Relaxed surfaces of Zn3Ni11Pt20Cu4Au4 (Cmmm)

Miller indices refer to the conventional cell with roughly a = 76.4 Å, b = 3.9 Å, c = 3.9 Å. A slab's termination, or an adsorbate's site, needn't be the most stable one. Unless it was free, the lattice is the bulk crystal's, which may come from another functional.

A (100) slab (4 Au, 4 Cu, 11 Ni, 20 Pt and 3 Zn atoms, net moment 15.9 μB), relaxed in r2SCAN:
42
Lattice="3.9038 0 0 0 3.9019 0 0 0 50.2003" pbc="T T F"
Au 0 0 7.13
Au 1.952 1.951 7.128
Pt 1.952 0 9.272
Pt 0 1.951 9.271
Ni 0 0 10.97
Ni 1.952 1.951 10.963
Pt 1.952 0 12.682
Pt 0 1.951 12.682
Cu 0 0 14.474
Cu 1.952 1.951 14.476
Pt 1.952 0 16.262
Pt 0 1.951 16.262
Zn 0 0 18.022
Ni 1.952 1.951 18.024
Pt 1.952 0 19.822
Pt 0 1.951 19.823
Ni 0 0 21.563
Ni 1.952 1.951 21.565
Pt 1.952 0 23.305
Pt 0 1.951 23.305
Zn 0 0 25.1
Ni 1.952 1.951 25.1
Pt 1.952 0 26.896
Pt 0 1.951 26.896
Ni 0 0 28.637
Ni 1.952 1.951 28.636
Pt 1.952 0 30.378
Pt 0 1.951 30.378
Zn 0 0 32.178
Ni 1.952 1.951 32.176
Pt 1.952 0 33.939
Pt 0 1.951 33.939
Cu 0 0 35.726
Cu 1.952 1.951 35.724
Pt 1.952 0 37.519
Pt 0 1.951 37.518
Ni 0 0 39.23
Ni 1.952 1.951 39.237
Pt 1.952 0 40.928
Pt 0 1.951 40.929
Au 0 0 43.07
Au 1.952 1.951 43.072

A (100) slab with O added as an adsorbate (8 Au, 8 Cu, 22 Ni, 1 O, 40 Pt and 6 Zn atoms, net moment 32.4 μB), relaxed in r2SCAN with the first 76 atoms held:
85
Lattice="3.9038 3.9019 0 -3.9038 3.9019 0 0 0 50.2003" pbc="T T F"
Au 0 0 5.88
Au -1.952 1.951 5.878
Au 1.952 1.951 5.878
Au 0 3.902 5.88
Pt 0 1.951 8.021
Pt -1.952 3.902 8.022
Pt 1.952 3.902 8.022
Pt 0 5.853 8.021
Ni 0 0 9.72
Ni -1.952 1.951 9.713
Ni 1.952 1.951 9.713
Ni 0 3.902 9.72
Pt 0 1.951 11.432
Pt -1.952 3.902 11.432
Pt 1.952 3.902 11.432
Pt 0 5.853 11.432
Cu 0 0 13.224
Cu -1.952 1.951 13.226
Cu 1.952 1.951 13.226
Cu 0 3.902 13.224
Pt 0 1.951 15.012
Pt -1.952 3.902 15.012
Pt 1.952 3.902 15.012
Pt 0 5.853 15.012
Zn 0 0 16.772
Ni -1.952 1.951 16.774
Ni 1.952 1.951 16.774
Zn 0 3.902 16.772
Pt 0 1.951 18.573
Pt -1.952 3.902 18.572
Pt 1.952 3.902 18.572
Pt 0 5.853 18.573
Ni 0 0 20.313
Ni -1.952 1.951 20.315
Ni 1.952 1.951 20.315
Ni 0 3.902 20.313
Pt 0 1.951 22.055
Pt -1.952 3.902 22.055
Pt 1.952 3.902 22.055
Pt 0 5.853 22.055
Zn 0 0 23.85
Ni -1.952 1.951 23.85
Ni 1.952 1.951 23.85
Zn 0 3.902 23.85
Pt 0 1.951 25.646
Pt -1.952 3.902 25.646
Pt 1.952 3.902 25.646
Pt 0 5.853 25.646
Ni 0 0 27.387
Ni -1.952 1.951 27.386
Ni 1.952 1.951 27.386
Ni 0 3.902 27.387
Pt 0 1.951 29.128
Pt -1.952 3.902 29.128
Pt 1.952 3.902 29.128
Pt 0 5.853 29.128
Zn 0 0 30.928
Ni -1.952 1.951 30.926
Ni 1.952 1.951 30.926
Zn 0 3.902 30.928
Pt 0 1.951 32.689
Pt -1.952 3.902 32.689
Pt 1.952 3.902 32.689
Pt 0 5.853 32.689
Cu 0 0 34.476
Cu -1.952 1.951 34.474
Cu 1.952 1.951 34.474
Cu 0 3.902 34.476
Pt 0 1.951 36.268
Pt -1.952 3.902 36.269
Pt 1.952 3.902 36.269
Pt 0 5.853 36.268
Ni 0 0 37.98
Ni -1.952 1.951 37.987
Ni 1.952 1.951 37.987
Ni 0 3.902 37.98
Pt 0 1.951 39.62
Pt -1.952 3.902 39.658
Pt 1.952 3.902 39.658
Pt 0 5.853 39.868
Au 0 3.917 41.858
Au -1.936 5.853 41.859
Au 1.936 5.853 41.859
Au 0 7.788 41.859
O 0 1.95 42.974

A (100) slab with O2H added as an adsorbate (8 Au, 8 Cu, 1 H, 22 Ni, 2 O, 40 Pt and 6 Zn atoms, net moment 32.2 μB), relaxed in r2SCAN with the first 76 atoms held:
87
Lattice="3.9038 3.9019 0 -3.9038 3.9019 0 0 0 50.2003" pbc="T T F"
Au 0 0 5.88
Au -1.952 1.951 5.878
Au 1.952 1.951 5.878
Au 0 3.902 5.88
Pt 0 1.951 8.021
Pt -1.952 3.902 8.022
Pt 1.952 3.902 8.022
Pt 0 5.853 8.021
Ni 0 0 9.72
Ni -1.952 1.951 9.713
Ni 1.952 1.951 9.713
Ni 0 3.902 9.72
Pt 0 1.951 11.432
Pt -1.952 3.902 11.432
Pt 1.952 3.902 11.432
Pt 0 5.853 11.432
Cu 0 0 13.224
Cu -1.952 1.951 13.226
Cu 1.952 1.951 13.226
Cu 0 3.902 13.224
Pt 0 1.951 15.012
Pt -1.952 3.902 15.012
Pt 1.952 3.902 15.012
Pt 0 5.853 15.012
Zn 0 0 16.772
Ni -1.952 1.951 16.774
Ni 1.952 1.951 16.774
Zn 0 3.902 16.772
Pt 0 1.951 18.573
Pt -1.952 3.902 18.572
Pt 1.952 3.902 18.572
Pt 0 5.853 18.573
Ni 0 0 20.313
Ni -1.952 1.951 20.315
Ni 1.952 1.951 20.315
Ni 0 3.902 20.313
Pt 0 1.951 22.055
Pt -1.952 3.902 22.055
Pt 1.952 3.902 22.055
Pt 0 5.853 22.055
Zn 0 0 23.85
Ni -1.952 1.951 23.85
Ni 1.952 1.951 23.85
Zn 0 3.902 23.85
Pt 0 1.951 25.646
Pt -1.952 3.902 25.646
Pt 1.952 3.902 25.646
Pt 0 5.853 25.646
Ni 0 0 27.387
Ni -1.952 1.951 27.386
Ni 1.952 1.951 27.386
Ni 0 3.902 27.387
Pt 0 1.951 29.128
Pt -1.952 3.902 29.128
Pt 1.952 3.902 29.128
Pt 0 5.853 29.128
Zn 0 0 30.928
Ni -1.952 1.951 30.926
Ni 1.952 1.951 30.926
Zn 0 3.902 30.928
Pt 0 1.951 32.689
Pt -1.952 3.902 32.689
Pt 1.952 3.902 32.689
Pt 0 5.853 32.689
Cu 0 0 34.476
Cu -1.952 1.951 34.474
Cu 1.952 1.951 34.474
Cu 0 3.902 34.476
Pt 0 1.951 36.268
Pt -1.952 3.902 36.269
Pt 1.952 3.902 36.269
Pt 0 5.853 36.268
Ni 0 0 37.98
Ni -1.952 1.951 37.987
Ni 1.952 1.951 37.987
Ni 0 3.902 37.98
Pt 0.003 1.948 39.653
Pt -1.954 3.903 39.652
Pt 1.962 3.894 39.691
Pt -0.013 5.866 39.69
Au 0.001 3.899 41.777
Au 3.885 3.885 41.846
Au -1.915 5.879 41.838
Au 1.945 5.854 41.775
O -2.909 4.884 43.601
O 0.157 1.961 44.257
H -0.488 1.388 44.697
